Relaxed structures from a DFT study of Zn on Ge's site at the 90° Shockley partial in Ge (Fd-3m)

They can include metastable forms and reference structures, such as a clean host or a free molecule. Learned potentials proposed many of the starting structures, and made any amorphous part.

The defect in the dipole's cell (Ge575Zn, charge -2), relaxed in r2SCAN:
576
Lattice="19.6782 -19.7375 0.0104 21.9969 19.7375 -0.0297 0 0 16.0607" pbc="T T T"
Ge 20.499 -16.858 0.014
Ge 22.78 -16.02 0.012
Ge 15.729 -13.577 0.011
Ge 22.691 -13.562 0.008
Ge 18.046 -12.742 0.012
Ge 24.969 -12.696 0.006
Ge 11.007 -10.307 0.016
Ge 18.02 -10.273 0.008
Ge 24.944 -10.255 0.002
Ge 20.341 -9.451 0.006
Ge 20.377 -6.987 0.007
Ge 27.266 -7.002 -0.007
Ge 15.73 -6.161 0.001
Ge 22.701 -6.161 0.003
Ge 29.565 -6.197 0.016
Ge 8.61 -6.146 0.008
Ge 29.649 -3.764 0.023
Ge 36.297 -3.767 -0.006
Ge 15.834 -3.691 0.002
Ge 22.813 -3.699 0.004
Ge 3.825 -2.876 0.02
Ge 18.208 -2.88 0.001
Ge 25.147 -2.876 -0.005
Ge 18.524 -0.427 0.009
Ge 1.128 0.413 0.031
Ge 20.86 0.416 -0.01
Ge 35.505 2.79 0.002
Ge 7.672 2.919 -0.006
Ge 21.156 2.869 0.001
Ge 14.357 3.021 0.015
Ge 30.647 3.564 0.015
Ge 23.506 3.698 0
Ge 37.804 3.691 -0.006
Ge 16.661 3.766 0.002
Ge 30.651 6.068 0.011
Ge 16.72 6.202 0.005
Ge 23.612 6.16 -0.002
Ge 32.998 6.923 -0.009
Ge 19.026 7.009 -0.002
Ge 25.956 6.97 0.001
Ge 25.982 9.44 -0.003
Ge 12.158 9.465 -0.015
Ge 19.044 9.457 0.001
Ge 14.457 10.267 0.022
Ge 21.348 10.284 -0.008
Ge 28.315 10.259 0.008
Ge 21.309 12.742 -0.009
Ge 28.287 12.738 -0.006
Ge 16.707 13.533 -0.013
Ge 23.615 13.565 -0.012
Ge 23.518 16.026 -0.013
Ge 18.879 16.841 -0.017
Ge 31.902 -2.882 0.096
Ge 3.494 -0.412 0.082
Ge 7.95 0.45 0.071
Ge 14.422 12.7 0.056
Ge 13.924 0.643 0.274
Zn 32.48 -0.609 0.675
Ge 11.604 0.65 1.304
Ge 34.712 -0.565 1.796
Ge 11.042 3.003 1.84
Ge 12.196 -6.085 1.942
Ge 12.233 -3.579 1.873
Ge 24.351 0.4 1.94
Ge 8.716 7.072 1.936
Ge 17.038 -16.861 2.018
Ge 19.331 -16.019 2.022
Ge 19.231 -13.56 2.016
Ge 26.125 -13.525 1.998
Ge 14.496 -12.805 2.017
Ge 21.533 -12.733 2.014
Ge 14.5 -10.306 2.009
Ge 21.503 -10.274 2.011
Ge 28.379 -10.243 1.98
Ge 16.837 -9.466 2.018
Ge 30.692 -9.483 2.001
Ge 9.838 -9.441 2.023
Ge 23.805 -9.437 2.011
Ge 30.69 -7.065 2.005
Ge 16.875 -6.986 2.021
Ge 23.838 -6.985 2.01
Ge 9.842 -6.931 2.011
Ge 19.22 -6.171 2.016
Ge 26.147 -6.164 2
Ge 5.03 -3.687 2.033
Ge 19.331 -3.703 2.02
Ge 26.254 -3.71 2.004
Ge 35.209 -2.956 2.022
Ge 21.68 -2.875 2.008
Ge 28.564 -2.899 2.024
Ge 7.353 -2.827 2.042
Ge 14.678 -2.817 1.986
Ge 21.975 -0.42 1.99
Ge 28.853 -0.433 1.985
Ge 17.492 0.423 2.037
Ge 39.361 0.41 1.983
Ge 4.263 2.887 2.013
Ge 17.72 2.881 2.014
Ge 24.669 2.855 1.993
Ge 34.147 3.502 2.001
Ge 27.067 3.635 1.985
Ge 20.042 3.705 2.009
Ge 6.507 3.77 1.979
Ge 13.271 3.901 1.996
Ge 34.156 6.027 1.994
Ge 27.134 6.119 1.995
Ge 20.146 6.163 2.005
Ge 13.298 6.306 2.009
Ge 29.498 6.915 2.034
Ge 15.608 7.039 2.012
Ge 22.467 6.993 2.003
Ge 29.506 9.42 2.012
Ge 15.608 9.466 2.022
Ge 22.498 9.456 2.003
Ge 17.9 10.288 2.006
Ge 24.82 10.279 2.001
Ge 17.855 12.733 2.003
Ge 24.791 12.747 1.999
Ge 20.144 13.561 1.999
Ge 27.113 13.581 2.001
Ge 20.041 16.012 1.99
Ge 22.322 16.848 1.991
Ge 22.012 19.312 1.999
Ge 32.968 -6.235 2.097
Ge 32.935 -3.807 2.1
Ge 15.178 -0.385 2.083
Ge 4.67 0.435 2.087
Ge 31.688 2.72 2.112
Ge 7.085 -0.354 2.196
Ge 31.175 0.289 2.429
Ge 11.741 -0.357 3.607
Ge 35.809 0.341 3.822
Ge 11.129 -2.765 3.909
Ge 27.66 0.369 3.94
Ge 9.886 3.857 3.861
Ge 9.873 6.281 3.919
Ge 20.509 -16.852 4.029
Ge 22.788 -16.01 4.03
Ge 15.726 -13.588 4.018
Ge 22.69 -13.558 4.022
Ge 18.045 -12.752 4.022
Ge 24.977 -12.725 4.015
Ge 11.005 -10.31 4.026
Ge 18.021 -10.285 4.02
Ge 24.941 -10.281 4.013
Ge 20.341 -9.46 4.018
Ge 27.233 -9.459 3.996
Ge 13.332 -9.432 4.007
Ge 20.377 -6.998 4.018
Ge 27.239 -7.031 4.007
Ge 13.35 -6.926 3.984
Ge 29.548 -6.291 4.007
Ge 22.696 -6.166 4.015
Ge 8.681 -6.057 4.029
Ge 15.712 -6.132 4.025
Ge 29.575 -3.884 4.017
Ge 36.319 -3.773 4.028
Ge 22.805 -3.709 4.013
Ge 15.789 -3.649 4.033
Ge 8.668 -3.535 4.022
Ge 3.796 -2.886 4.029
Ge 18.184 -2.865 4.028
Ge 25.128 -2.886 4.005
Ge 3.475 -0.421 4.035
Ge 25.347 -0.429 3.997
Ge 38.199 -0.433 3.959
Ge 1.147 0.423 4.01
Ge 20.875 0.414 4.032
Ge 28.172 2.802 4.036
Ge 35.491 2.808 3.977
Ge 14.293 2.909 3.98
Ge 21.168 2.87 4.013
Ge 7.621 3.017 4.014
Ge 16.606 3.712 4.016
Ge 23.519 3.695 3.999
Ge 37.805 3.681 3.988
Ge 16.698 6.166 4.018
Ge 23.624 6.164 4.004
Ge 32.996 6.918 4.007
Ge 19.008 6.986 4.011
Ge 25.97 6.976 3.998
Ge 12.16 7.076 4.014
Ge 19.033 9.438 4.008
Ge 12.153 9.495 4.019
Ge 26.001 9.457 4.002
Ge 14.466 10.254 4.038
Ge 21.337 10.272 4.01
Ge 28.341 10.294 4.01
Ge 21.3 12.73 4.006
Ge 28.335 12.791 4.003
Ge 16.715 13.526 4.026
Ge 23.604 13.555 4.004
Ge 23.498 16.013 3.998
Ge 18.89 16.846 4
Ge 18.503 -0.411 4.084
Ge 14.035 0.446 4.062
Ge 30.611 3.576 4.131
Ge 30.64 6.08 4.086
Ge 14.442 12.676 4.061
Ge 31.803 -2.976 4.157
Ge 8.052 0.629 4.299
Ge 31.21 -0.627 4.734
Ge 10.361 0.642 5.341
Ge 28.905 -0.639 5.769
Ge 34.907 -0.446 5.941
Ge 10.922 2.984 5.869
Ge 17.017 -16.867 6.032
Ge 19.318 -16.029 6.037
Ge 19.223 -13.569 6.033
Ge 26.123 -13.508 6.037
Ge 14.549 -12.747 6.026
Ge 21.526 -12.742 6.032
Ge 14.524 -10.268 6.013
Ge 21.492 -10.285 6.029
Ge 28.387 -10.253 5.998
Ge 23.795 -9.457 6.021
Ge 30.686 -9.453 6.034
Ge 9.836 -9.446 6.035
Ge 16.857 -9.449 6.025
Ge 16.89 -6.979 6.022
Ge 23.817 -7.009 6.024
Ge 30.681 -7.031 6.039
Ge 9.842 -6.94 6.033
Ge 19.231 -6.168 6.024
Ge 26.122 -6.203 6.015
Ge 12.19 -6.092 6.008
Ge 26.184 -3.768 6.02
Ge 5.012 -3.708 6.026
Ge 19.342 -3.706 6.023
Ge 12.22 -3.589 5.984
Ge 28.484 -3.02 6.003
Ge 21.689 -2.875 6.022
Ge 35.171 -2.919 6.022
Ge 7.315 -2.823 6.018
Ge 21.978 -0.422 6.038
Ge 24.308 0.421 6.017
Ge 39.373 0.409 5.953
Ge 4.269 2.9 6.027
Ge 17.706 2.872 6.026
Ge 24.636 2.874 6.021
Ge 13.232 3.745 5.997
Ge 20.038 3.697 6.017
Ge 27.01 3.683 6.014
Ge 34.316 3.656 6.019
Ge 6.519 3.795 6.041
Ge 34.227 6.133 6.011
Ge 13.267 6.19 6.004
Ge 20.143 6.16 6.018
Ge 27.11 6.154 6.021
Ge 15.575 6.992 6.027
Ge 22.468 6.983 6.013
Ge 8.732 7.051 5.955
Ge 15.592 9.432 6.04
Ge 22.497 9.446 6.014
Ge 29.493 9.456 6.031
Ge 17.895 10.248 6.02
Ge 24.82 10.265 6.011
Ge 17.865 12.69 6.015
Ge 24.786 12.733 6.008
Ge 20.145 13.556 6.014
Ge 27.104 13.564 6.008
Ge 20.053 16.014 6.006
Ge 22.336 16.85 6.01
Ge 22.052 19.32 5.992
Ge 32.98 -6.255 6.079
Ge 32.947 -3.831 6.12
Ge 14.633 -2.815 6.066
Ge 6.804 -0.383 6.127
Ge 4.502 0.432 6.067
Ge 17.322 0.427 6.094
Ge 31.99 2.793 6.124
Ge 29.462 6.971 6.05
Ge 14.895 -0.347 6.202
Ge 32.618 0.379 6.432
Ge 10.229 -0.389 7.618
Ge 10.85 -2.802 7.915
Ge 27.926 0.342 7.855
Ge 36.035 0.371 7.929
Ge 9.889 3.844 7.91
Ge 20.505 -16.855 8.046
Ge 22.785 -16.016 8.044
Ge 15.731 -13.57 8.041
Ge 22.696 -13.558 8.039
Ge 18.05 -12.739 8.043
Ge 24.974 -12.69 8.036
Ge 11.005 -10.302 8.045
Ge 18.019 -10.272 8.039
Ge 24.949 -10.247 8.032
Ge 13.342 -9.458 8.023
Ge 20.341 -9.45 8.037
Ge 27.251 -9.428 8.007
Ge 13.375 -6.969 8
Ge 20.374 -6.987 8.038
Ge 27.273 -6.987 8.023
Ge 15.729 -6.161 8.031
Ge 22.698 -6.163 8.033
Ge 29.581 -6.184 8.044
Ge 8.61 -6.144 8.038
Ge 36.317 -3.791 8.01
Ge 8.527 -3.667 8.027
Ge 15.833 -3.69 8.032
Ge 22.805 -3.701 8.035
Ge 18.205 -2.88 8.032
Ge 25.135 -2.876 8.024
Ge 18.518 -0.427 8.041
Ge 25.507 -0.429 7.963
Ge 38.345 -0.434 7.988
Ge 20.851 0.417 8.023
Ge 28.205 2.81 7.983
Ge 35.52 2.812 8.033
Ge 7.672 2.919 8.024
Ge 21.151 2.87 8.031
Ge 14.358 3.019 8.045
Ge 23.499 3.701 8.029
Ge 37.823 3.7 8.025
Ge 16.662 3.762 8.031
Ge 30.645 6.086 8.038
Ge 16.722 6.198 8.033
Ge 23.608 6.163 8.028
Ge 9.866 6.266 7.964
Ge 32.996 6.929 8.017
Ge 12.164 7.041 8.006
Ge 19.027 7.006 8.028
Ge 25.95 6.974 8.029
Ge 25.98 9.444 8.027
Ge 12.159 9.463 8.013
Ge 19.046 9.454 8.031
Ge 14.459 10.26 8.048
Ge 21.35 10.281 8.023
Ge 28.311 10.27 8.037
Ge 21.312 12.739 8.021
Ge 28.285 12.745 8.024
Ge 16.719 13.511 8.014
Ge 23.618 13.564 8.019
Ge 23.521 16.024 8.018
Ge 18.892 16.834 8.014
Ge 29.615 -3.737 8.051
Ge 3.827 -2.877 8.051
Ge 3.503 -0.411 8.115
Ge 1.142 0.416 8.066
Ge 7.951 0.45 8.101
Ge 30.624 3.58 8.056
Ge 14.43 12.693 8.079
Ge 31.93 -2.981 8.174
Ge 13.924 0.641 8.304
Ge 32.495 -0.637 8.711
Ge 11.604 0.649 9.334
Ge 34.801 -0.628 9.772
Ge 12.232 -3.578 9.904
Ge 11.042 3.002 9.87
Ge 19.233 -13.558 10.048
Ge 26.125 -13.524 10.028
Ge 14.5 -12.801 10.048
Ge 21.535 -12.731 10.044
Ge 14.499 -10.303 10.04
Ge 21.503 -10.273 10.041
Ge 28.379 -10.244 10.011
Ge 16.837 -9.466 10.049
Ge 30.692 -9.488 10.03
Ge 23.806 -9.436 10.041
Ge 30.684 -7.07 10.038
Ge 23.836 -6.985 10.04
Ge 9.842 -6.928 10.041
Ge 19.218 -6.171 10.047
Ge 26.146 -6.165 10.032
Ge 12.196 -6.083 9.972
Ge 26.239 -3.711 10.034
Ge 35.223 -3.021 10.044
Ge 21.675 -2.875 10.04
Ge 14.677 -2.817 10.018
Ge 21.964 -0.419 10.024
Ge 28.801 -0.446 9.985
Ge 24.335 0.406 9.974
Ge 39.372 0.415 10.019
Ge 4.265 2.888 10.045
Ge 17.719 2.88 10.045
Ge 24.658 2.86 10.023
Ge 34.168 3.519 10.033
Ge 27.054 3.643 10.019
Ge 20.041 3.705 10.042
Ge 6.509 3.771 10.01
Ge 13.271 3.899 10.026
Ge 34.155 6.043 10.023
Ge 27.128 6.127 10.024
Ge 20.145 6.163 10.038
Ge 13.299 6.304 10.039
Ge 15.611 7.032 10.039
Ge 22.466 6.994 10.035
Ge 8.716 7.072 9.966
Ge 29.502 9.432 10.038
Ge 15.612 9.458 10.048
Ge 22.497 9.456 10.035
Ge 17.903 10.283 10.038
Ge 24.82 10.28 10.032
Ge 17.861 12.728 10.038
Ge 24.792 12.747 10.031
Ge 20.149 13.557 10.03
Ge 27.112 13.583 10.034
Ge 20.045 16.008 10.024
Ge 22.326 16.846 10.023
Ge 22.021 19.311 10.03
Ge 17.044 -16.858 10.053
Ge 19.337 -16.016 10.054
Ge 9.837 -9.438 10.054
Ge 16.873 -6.985 10.051
Ge 32.974 -6.276 10.127
Ge 5.031 -3.687 10.065
Ge 19.327 -3.703 10.051
Ge 28.553 -2.91 10.07
Ge 7.355 -2.826 10.073
Ge 15.177 -0.385 10.116
Ge 4.677 0.437 10.12
Ge 17.49 0.423 10.071
Ge 31.7 2.758 10.134
Ge 29.488 6.931 10.059
Ge 32.953 -3.852 10.189
Ge 7.089 -0.354 10.227
Ge 31.096 0.343 10.436
Ge 11.739 -0.357 11.638
Ge 11.129 -2.765 11.94
Ge 35.765 0.338 11.887
Ge 9.886 3.856 11.891
Ge 9.873 6.279 11.95
Ge 24.977 -12.726 12.046
Ge 24.94 -10.281 12.044
Ge 20.341 -9.461 12.049
Ge 27.232 -9.46 12.027
Ge 13.332 -9.432 12.039
Ge 20.377 -6.998 12.048
Ge 27.239 -7.032 12.039
Ge 13.349 -6.926 12.015
Ge 29.548 -6.297 12.043
Ge 22.697 -6.165 12.046
Ge 22.805 -3.707 12.043
Ge 25.128 -2.883 12.039
Ge 25.357 -0.424 12.017
Ge 38.179 -0.436 11.967
Ge 1.153 0.424 12.04
Ge 27.675 0.374 11.978
Ge 35.481 2.811 12.017
Ge 14.293 2.909 12.011
Ge 21.167 2.87 12.045
Ge 7.621 3.017 12.044
Ge 16.606 3.713 12.048
Ge 23.517 3.696 12.035
Ge 37.801 3.678 12.019
Ge 16.697 6.167 12.05
Ge 23.623 6.165 12.037
Ge 32.996 6.919 12.042
Ge 19.007 6.986 12.043
Ge 25.969 6.977 12.032
Ge 12.16 7.074 12.043
Ge 19.033 9.439 12.043
Ge 12.153 9.492 12.05
Ge 26.001 9.458 12.034
Ge 21.337 10.272 12.042
Ge 28.34 10.294 12.042
Ge 21.3 12.729 12.04
Ge 28.335 12.791 12.035
Ge 23.604 13.554 12.036
Ge 23.499 16.011 12.031
Ge 18.893 16.847 12.032
Ge 20.511 -16.851 12.061
Ge 22.789 -16.01 12.061
Ge 15.723 -13.59 12.051
Ge 22.69 -13.558 12.053
Ge 18.043 -12.754 12.053
Ge 11.005 -10.309 12.056
Ge 18.02 -10.286 12.051
Ge 8.681 -6.058 12.061
Ge 15.712 -6.132 12.057
Ge 29.577 -3.89 12.057
Ge 36.32 -3.766 12.09
Ge 15.788 -3.649 12.065
Ge 8.668 -3.535 12.053
Ge 3.796 -2.886 12.061
Ge 18.183 -2.864 12.06
Ge 3.478 -0.421 12.064
Ge 18.501 -0.411 12.118
Ge 14.033 0.447 12.094
Ge 20.874 0.415 12.068
Ge 28.168 2.813 12.062
Ge 30.635 6.091 12.096
Ge 14.469 10.24 12.062
Ge 14.45 12.657 12.096
Ge 16.715 13.529 12.056
Ge 31.811 -3.001 12.215
Ge 30.606 3.596 12.162
Ge 8.053 0.628 12.331
Ge 31.274 -0.632 12.736
Ge 10.361 0.642 13.373
Ge 28.945 -0.651 13.78
Ge 10.922 2.984 13.9
Ge 14.526 -10.267 14.043
Ge 28.384 -10.259 14.029
Ge 26.123 -6.202 14.047
Ge 12.19 -6.093 14.04
Ge 26.193 -3.764 14.049
Ge 12.22 -3.59 14.015
Ge 7.315 -2.823 14.049
Ge 34.842 -0.436 13.995
Ge 39.353 0.406 13.976
Ge 13.232 3.746 14.028
Ge 20.039 3.697 14.05
Ge 34.228 6.128 14.045
Ge 13.267 6.192 14.036
Ge 20.143 6.16 14.05
Ge 8.73 7.047 13.985
Ge 22.469 6.983 14.046
Ge 22.497 9.446 14.046
Ge 24.82 10.265 14.044
Ge 24.786 12.733 14.04
Ge 20.141 13.559 14.045
Ge 27.104 13.561 14.041
Ge 20.05 16.017 14.045
Ge 22.333 16.852 14.039
Ge 22.04 19.32 14.01
Ge 17.009 -16.869 14.064
Ge 19.312 -16.032 14.065
Ge 19.22 -13.571 14.064
Ge 26.121 -13.51 14.068
Ge 14.547 -12.746 14.058
Ge 21.524 -12.744 14.062
Ge 21.491 -10.286 14.059
Ge 23.794 -9.457 14.052
Ge 30.682 -9.458 14.064
Ge 9.837 -9.449 14.067
Ge 16.858 -9.448 14.056
Ge 16.892 -6.978 14.052
Ge 23.819 -7.009 14.053
Ge 30.679 -7.04 14.076
Ge 9.842 -6.943 14.064
Ge 32.981 -6.275 14.101
Ge 19.233 -6.167 14.055
Ge 5.012 -3.71 14.058
Ge 19.345 -3.705 14.054
Ge 28.498 -3.03 14.051
Ge 21.693 -2.874 14.053
Ge 35.139 -2.908 14.063
Ge 14.632 -2.815 14.098
Ge 21.993 -0.421 14.066
Ge 4.5 0.431 14.098
Ge 17.32 0.429 14.127
Ge 24.331 0.418 14.052
Ge 31.981 2.772 14.11
Ge 4.268 2.899 14.058
Ge 17.706 2.873 14.058
Ge 24.642 2.872 14.052
Ge 27.016 3.679 14.054
Ge 34.296 3.653 14.056
Ge 6.518 3.793 14.072
Ge 27.114 6.15 14.051
Ge 15.574 6.994 14.058
Ge 29.469 6.959 14.083
Ge 15.591 9.434 14.075
Ge 29.495 9.447 14.058
Ge 17.892 10.256 14.052
Ge 17.859 12.7 14.054
Ge 32.931 -3.866 14.187
Ge 6.803 -0.384 14.158
Ge 14.893 -0.346 14.233
Ge 32.556 0.379 14.517
Ge 10.229 -0.389 15.65
Ge 10.85 -2.803 15.946
Ge 27.98 0.33 15.895
Ge 9.888 3.845 15.941
Ge 27.243 -9.438 16.037
Ge 13.376 -6.97 16.03
Ge 25.546 -0.432 15.993
Ge 38.324 -0.429 16.008
Ge 36.009 0.345 15.994
Ge 28.228 2.802 16.012
Ge 9.865 6.267 15.995
Ge 12.163 7.043 16.038
Ge 13.342 -9.459 16.054
Ge 8.526 -3.669 16.058
